Relaxed structures: Zn0.5625Cd0.4375Se/Zn0.4375Cd0.0625Mg0.5Se on Zn0.625Cd0.375Se(001)

Each layer is strained to the substrate's lattice, and an alloy is one quasirandom cell.

Bulk Zn0.4375Cd0.0625Mg0.5Se, strained in its (001) plane (1 Cd, 8 Mg, 16 Se and 7 Zn atoms), relaxed in r2SCAN+rVV10:
32
Lattice="8.235 0 0 0 8.235 0 0 0 11.6288" pbc="T T T"
Cd 4.145 0.022 0.753
Zn 8.206 0.024 0.768
Mg 4.145 4.103 0.771
Zn 8.207 4.091 0.782
Se 1.953 0.056 2.201
Se 1.995 4.048 2.184
Se 6.244 4.119 2.266
Se 6.279 8.233 2.278
Zn 2.02 2.045 3.613
Zn 6.22 2.051 3.632
Mg 2.004 6.175 3.626
Zn 6.211 6.182 3.644
Se 4.117 2.056 4.936
Se 0.006 2.011 5.045
Se 4.17 6.175 5.011
Se 8.166 6.247 5.12
Mg 4.131 0.025 6.493
Zn 8.207 0.039 6.518
Mg 4.164 4.09 6.494
Mg 8.233 4.112 6.506
Se 1.992 0.001 7.925
Se 6.234 0.065 7.992
Se 6.207 4.047 8.034
Se 2.07 4.118 7.957
Mg 2.003 2.058 9.447
Mg 2.004 6.176 9.45
Zn 6.216 2.043 9.464
Mg 6.232 6.177 9.452
Se 4.172 2.112 10.804
Se 4.118 6.123 10.861
Se 8.162 2.057 10.983
Se 8.233 6.173 11.054

A superlattice of the two layers (13 Cd, 10 Mg, 48 Se and 25 Zn atoms), relaxed in r2SCAN:
96
Lattice="8.235 0 0 0 8.235 0 0 0 35.0829" pbc="T T T"
Zn 0.019 0.03 0.616
Zn 4.109 0.034 0.555
Cd 4.106 4.095 0.639
Zn 0.02 4.089 0.714
Se 6.163 0.029 1.91
Se 2.081 0.093 1.984
Se 6.27 4.117 2.125
Se 1.974 4.012 2.196
Zn 2.039 1.975 3.574
Cd 2.052 6.244 3.608
Cd 6.185 6.271 3.623
Cd 6.172 1.992 3.66
Se 0.128 1.924 5.113
Se 3.971 1.937 5.1
Se 4.113 6.284 5.242
Se 0.005 6.283 5.256
Zn 0.033 0.031 6.67
Zn 4.071 0.036 6.667
Cd 0.047 4.059 6.658
Cd 4.062 4.065 6.656
Se 6.176 0.121 7.976
Se 2.042 0.004 8.104
Se 6.17 3.999 8.214
Se 2.055 4.118 8.35
Zn 2.038 1.986 9.582
Zn 6.192 1.982 9.578
Zn 2.033 6.254 9.583
Cd 6.183 6.25 9.579
Se 4.113 1.914 10.911
Se 8.234 2.019 10.976
Se 3.989 6.304 11.038
Se 0.109 6.202 11.094
Zn 0.03 0.032 12.437
Zn 0.031 4.078 12.362
Cd 4.051 4.068 12.424
Zn 4.07 0.036 12.481
Se 6.185 8.233 13.75
Se 6.295 4.124 13.784
Se 2.028 0.117 13.893
Se 1.901 3.987 13.941
Zn 1.975 2.038 15.432
Cd 6.235 2.051 15.391
Cd 1.988 6.183 15.398
Cd 6.257 6.189 15.404
Se 4.011 2.126 16.794
Se 4.124 6.105 16.921
Se 0.078 2.049 17.02
Se 0.005 6.18 17.14
Zn 0.016 0.032 18.448
Cd 4.117 0.04 18.384
Zn 0.016 4.082 18.447
Mg 4.112 4.073 18.431
Se 1.973 0.049 19.902
Se 6.271 0.021 19.902
Se 2.006 4.058 19.887
Se 6.243 4.108 19.888
Zn 2.024 2.047 21.297
Zn 6.216 2.062 21.282
Mg 2.024 6.174 21.32
Zn 6.213 6.192 21.266
Se 4.126 2.063 22.611
Se 8.23 2.012 22.707
Se 4.193 6.178 22.674
Se 8.156 6.235 22.77
Mg 4.146 0.026 24.15
Zn 8.205 0.029 24.167
Mg 4.151 4.099 24.156
Mg 8.209 4.102 24.171
Se 1.999 0.001 25.57
Se 2.056 4.126 25.614
Se 6.237 0.063 25.651
Se 6.187 4.062 25.696
Zn 6.21 2.05 27.108
Mg 2.008 2.054 27.091
Mg 2.012 6.188 27.107
Mg 6.219 6.187 27.119
Se 4.17 2.096 28.457
Se 4.116 6.131 28.527
Se 8.163 2.067 28.617
Se 8.233 6.173 28.69
Zn 8.205 0.028 30.014
Mg 4.159 4.091 30.034
Cd 4.158 0.022 30.067
Zn 8.206 4.095 30.057
Se 2.011 4.051 31.43
Se 1.932 0.062 31.469
Se 6.242 4.131 31.541
Se 6.317 8.231 31.571
Zn 2.005 2.063 32.865
Zn 6.251 2.068 32.905
Mg 2.01 6.167 32.863
Zn 6.262 6.177 32.952
Se 4.115 1.98 34.151
Se 4.162 6.269 34.229
Se 0.022 2.091 34.338
Se 8.229 6.146 34.426
